Relaxed crystal structures

Sc3Be2Si4 (C2/m), relaxed in r2SCAN:
{"group": "C2/m", "cell": {"a": 9.933, "b": 3.8, "c": 7.536, "beta": 102.01}, "sites": [["Sc", "2a", 0, 0, 0], ["Sc", "4i", 0.3354, 0, 0.3333], ["Be", "4i", 0.3905, 0, 0.7182], ["Si", "4i", 0.0612, 0, 0.3847], ["Si", "4i", 0.2857, 0, 0.9372]]}

Sc2AlSi2 (P4/mbm), relaxed in r2SCAN:
{"group": "P4/mbm", "cell": {"a": 6.585, "c": 3.998}, "sites": [["Sc", "4g", 0.1759, 0.6759, 0], ["Al", "2b", 0, 0, 0.5], ["Si", "4h", 0.374, 0.874, 0.5]]}

ScRuSi (P-62m), relaxed in r2SCAN:
{"group": "P-62m", "cell": {"a": 6.894, "c": 3.357}, "sites": [["Sc", "3f", 0.4009, 0, 0], ["Ru", "3g", 0.7484, 0, 0.5], ["Si", "1a", 0, 0, 0], ["Si", "2d", "1/3", "2/3", 0.5]]}

ScRuSi (Pnma), relaxed in r2SCAN:
{"group": "Pnma", "cell": {"a": 6.65, "b": 4.157, "c": 6.924}, "sites": [["Sc", "4c", -0.0079, 0.25, 0.6875], ["Ru", "4c", 0.1567, 0.25, 0.0613], ["Si", "4c", 0.2964, 0.25, 0.389]]}

ScRuSi (Pnma), relaxed in PBEsol:
{"group": "Pnma", "cell": {"a": 6.586, "b": 4.137, "c": 6.902}, "sites": [["Sc", "4c", -0.0078, 0.25, 0.6867], ["Ru", "4c", 0.1569, 0.25, 0.0608], ["Si", "4c", 0.2949, 0.25, 0.3882]]}

Sc3Ni2Si3 (Cmcm), relaxed in r2SCAN:
{"group": "Cmcm", "cell": {"a": 3.967, "b": 9.63, "c": 13.076}, "sites": [["Sc", "4c", 0, 0.1379, 0.25], ["Sc", "8f", 0, 0.4159, 0.111], ["Ni", "8f", 0, 0.2926, 0.5963], ["Si", "4c", 0, 0.8387, 0.25], ["Si", "8f", 0, 0.1175, 0.0389]]}
